Relaxed structures: P63/mmc Os(10-10) on P63/mmc ZrNi3(10-10)

2 cells of Os(10-10) on 1 of ZrNi3(10-10), with [0001] along [0001]; the film is strained by −1.2% and −3.8% in the plane and +1.5% along its normal. The learned potential PET-MAD placed the film on the substrate, for up to three pairs of terminations. DFT then relaxed up to 6 Å on each side of the interface, with the rest of the substrate held and the rest of the film rigid, and the same atoms of each slab alone.

The interface (Ni18Os20Zr6), relaxed in r2SCAN+rVV10:
44
Lattice="4.2634 0 0 0 5.2483 0 0 0 38.4" pbc="T T F"
Ni 1.067 1.227 7.219
Ni 1.065 4.02 7.22
Ni 3.196 0 7.828
Zr 3.199 2.625 7.924
Zr 1.065 0 9.417
Ni 1.066 2.625 9.549
Ni 3.197 1.412 10.251
Ni 3.197 3.836 10.251
Ni 1.066 1.403 11.662
Ni 1.065 3.847 11.663
Ni 3.198 2.624 12.366
Zr 3.198 0 12.467
Zr 1.066 2.624 13.982
Ni 1.066 0 14.084
Ni 3.197 1.223 14.79
Ni 3.197 4.025 14.79
Ni 1.065 1.237 16.194
Ni 1.065 4.011 16.194
Ni 3.197 0 16.898
Zr 3.197 2.624 17.038
Zr 1.065 0 18.461
Ni 1.065 2.624 18.669
Ni 3.196 1.394 19.428
Ni 3.196 3.853 19.428
Os 1.065 1.334 20.918
Os 1.065 3.914 20.918
Os 3.196 0 21.697
Os 3.196 2.624 21.739
Os 1.065 2.623 23.326
Os 1.065 5.248 23.283
Os 3.196 1.309 24.104
Os 3.196 3.939 24.104
Os 1.065 1.313 25.7
Os 1.065 3.935 25.7
Os 3.196 0 26.522
Os 3.196 2.624 26.522
Os 1.064 2.621 28.121
Os 1.064 5.245 28.121
Os 3.196 1.31 28.928
Os 3.196 3.934 28.928
Os 1.065 1.313 30.499
Os 1.065 3.937 30.499
Os 3.193 0.001 31.204
Os 3.193 2.625 31.204

The strained slab of P63/mmc Os(10-10) alone (Os20), relaxed in r2SCAN+rVV10:
20
Lattice="4.2634 0 0 0 5.2483 0 0 0 24" pbc="T T F"
Os 1.062 1.312 6.867
Os 1.062 3.936 6.867
Os 3.194 0 7.581
Os 3.194 2.624 7.581
Os 1.063 0 9.19
Os 1.063 2.624 9.19
Os 3.194 1.312 9.987
Os 3.194 3.936 9.987
Os 1.063 1.312 11.589
Os 1.063 3.936 11.589
Os 3.194 0 12.405
Os 3.194 2.624 12.405
Os 1.062 2.621 14.004
Os 1.062 5.245 14.004
Os 3.195 1.31 14.811
Os 3.195 3.935 14.811
Os 1.063 1.313 16.381
Os 1.063 3.937 16.381
Os 3.191 0.001 17.087
Os 3.191 2.625 17.087

The interface (Ni18Os20Zr6), relaxed in r2SCAN+rVV10:
44
Lattice="4.2634 0 0 0 5.2483 0 0 0 38.4" pbc="T T F"
Zr 1.069 2.626 7.252
Ni 1.065 0 7.416
Ni 3.2 1.2 7.967
Ni 3.198 4.05 7.968
Ni 1.068 1.252 9.436
Ni 1.068 3.999 9.436
Ni 3.198 0.001 10.14
Zr 3.199 2.626 10.166
Zr 1.066 0 11.746
Ni 1.066 2.625 11.823
Ni 3.198 1.4 12.529
Ni 3.198 3.848 12.529
Ni 1.066 1.4 13.942
Ni 1.066 3.848 13.942
Ni 3.197 2.624 14.649
Zr 3.197 0 14.734
Zr 1.066 2.623 16.281
Ni 1.066 5.248 16.37
Ni 3.197 1.184 17.055
Ni 3.197 4.062 17.054
Ni 1.065 1.178 18.524
Ni 1.065 4.069 18.523
Zr 3.197 2.623 19.151
Ni 3.197 5.247 19.353
Os 1.065 0 20.819
Os 1.066 2.624 20.895
Os 3.197 1.29 21.688
Os 3.197 3.957 21.688
Os 1.065 1.304 23.258
Os 1.065 3.943 23.258
Os 3.197 2.623 24.038
Os 3.197 5.248 24.075
Os 1.065 -0.001 25.663
Os 1.065 2.624 25.652
Os 3.197 1.312 26.473
Os 3.197 3.936 26.473
Os 1.065 1.309 28.072
Os 1.065 3.933 28.072
Os 3.197 2.622 28.879
Os 3.197 5.246 28.879
Os 1.066 0.001 30.45
Os 1.066 2.625 30.45
Os 3.194 1.313 31.155
Os 3.194 3.937 31.155
